Relaxed structures: CoAl(110) on V2C(111) (ζ-Fe2N structure)

The metal film is strained to fit the substrate, and the learned potential PET-MAD placed it. DFT then relaxed the substrate's upper half and the film's two nearest planes, with the rest of the film rigid.

The interface (16 Al, 12 C, 16 Co and 24 V atoms), relaxed in r2SCAN+rVV10:
68
Lattice="6.7244 0 0 -3.0155 6.6322 0 0 0 26.6312" pbc="T T F"
V 2.548 0.775 5.5
V 5.268 0.414 6.039
C 3.93 1.931 6.113
C 2.402 5.074 6.149
V 4.353 5.203 6.28
V 0.477 4.966 6.545
C 0.526 3.021 6.844
V 2.511 3.2 6.836
C -0.94 6.359 6.992
V 5.3 2.971 7.198
V 0.631 1.109 7.429
V 3.469 0.838 7.928
V 2.506 5.711 8.219
V -1.366 5.434 8.692
V 0.711 3.531 8.929
C 0.234 0.142 9.151
C -1.274 3.458 9.151
V 3.465 3.301 9.323
V 5.574 1.534 9.707
C 3.593 1.39 9.889
C 2.105 4.69 9.868
V 1.604 1.301 10.075
V 0.682 6.04 10.277
V 3.518 5.775 10.826
V -1.213 3.999 11.079
V 1.67 3.702 11.562
V 3.701 1.817 11.871
C 0.197 5.115 11.903
C 1.737 1.761 12.081
V -0.206 1.608 12.356
V -1.183 6.496 12.601
C 5.036 2.975 12.829
V 1.544 6.276 12.809
C 3.565 6.357 12.975
V 3.579 4.354 13.116
V -0.186 4.096 13.443
Co 5.007 2.156 14.628
Al 2.966 1.098 14.83
Co 0.843 0.092 14.875
Al 0.605 2.474 15.114
Co 2.546 3.737 15.086
Co 0.223 5.302 15.196
Al 2.357 6.16 15.199
Al -1.932 4.435 15.322
Al 3.848 2.756 17.017
Co 4.139 0.356 17.095
Al -0.422 1.104 17.085
Co 1.732 1.907 17.076
Co -0.693 3.546 17.083
Al 1.417 4.433 17.104
Co 3.552 5.289 17.128
Al -1.008 6.125 17.082
Co 0.79 0.288 19.069
Al 2.935 1.117 19.069
Co 5.079 1.946 19.069
Al 0.5 2.775 19.069
Co 2.644 3.604 19.069
Al -1.935 4.433 19.069
Co 0.209 5.262 19.069
Al 2.354 6.091 19.069
Co 4.152 0.288 21.062
Al -0.428 1.117 21.062
Co 1.717 1.946 21.062
Al 3.862 2.775 21.062
Co -0.718 3.604 21.062
Al 1.427 4.433 21.062
Co 3.572 5.262 21.062
Al -1.008 6.091 21.062

The substrate's slab alone (12 C and 24 V atoms), relaxed in r2SCAN+rVV10:
36
Lattice="6.7244 0 0 -3.0155 6.6322 0 0 0 26.6312" pbc="T T F"
V 2.548 0.775 5.5
V 5.268 0.414 6.039
C 3.93 1.931 6.113
C 2.402 5.074 6.149
V 4.353 5.203 6.28
V 0.477 4.966 6.545
C 0.526 3.021 6.844
V 2.511 3.2 6.836
C -0.94 6.359 6.992
V 5.3 2.971 7.198
V 0.631 1.109 7.429
V 3.469 0.838 7.928
V 2.506 5.711 8.219
V -1.366 5.434 8.692
V 0.711 3.531 8.929
C 0.234 0.142 9.151
C -1.274 3.458 9.151
V 3.465 3.301 9.323
V 5.578 1.538 9.69
C 3.603 1.375 9.874
C 2.1 4.676 9.863
V 1.615 1.291 10.079
V 0.682 6.026 10.328
V 3.525 5.752 10.801
V -1.143 3.99 11.092
V 1.694 3.717 11.589
V 3.751 1.855 11.822
C 0.253 5.102 12.026
V -0.185 1.627 12.181
C 1.799 1.806 12.172
V -1.167 6.493 12.466
V 1.682 6.256 12.742
C 5.122 2.895 12.907
C 3.633 6.386 12.87
V 3.783 4.414 12.973
V -0.215 4.048 13.516

The strained film alone (16 Al and 16 Co atoms), relaxed in r2SCAN+rVV10:
32
Lattice="6.7244 0 0 -3.0155 6.6322 0 0 0 26.6312" pbc="T T F"
Al 4.067 0.977 15.637
Al 1.632 2.635 15.637
Al -0.803 4.293 15.637
Al 3.486 5.951 15.637
Co 1.922 0.148 15.834
Co -0.513 1.806 15.834
Co 3.777 3.464 15.834
Co 1.342 5.122 15.834
Al 0.704 0.977 17.73
Al 4.994 2.635 17.73
Al 2.559 4.293 17.73
Al 0.123 5.951 17.73
Co 5.284 0.148 17.758
Co 2.849 1.806 17.758
Co 0.414 3.464 17.758
Co -2.021 5.122 17.758
Co 1.921 0.147 19.723
Al 4.066 0.976 19.723
Co -0.514 1.805 19.723
Al 1.631 2.634 19.723
Co 3.775 3.463 19.723
Al -0.804 4.292 19.723
Co 1.34 5.121 19.723
Al 3.485 5.95 19.723
Co 5.283 0.147 21.715
Al 0.703 0.976 21.715
Co 2.848 1.805 21.715
Al 4.993 2.634 21.715
Co 0.413 3.463 21.715
Al 2.558 4.292 21.715
Co -2.022 5.121 21.715
Al 0.123 5.95 21.715
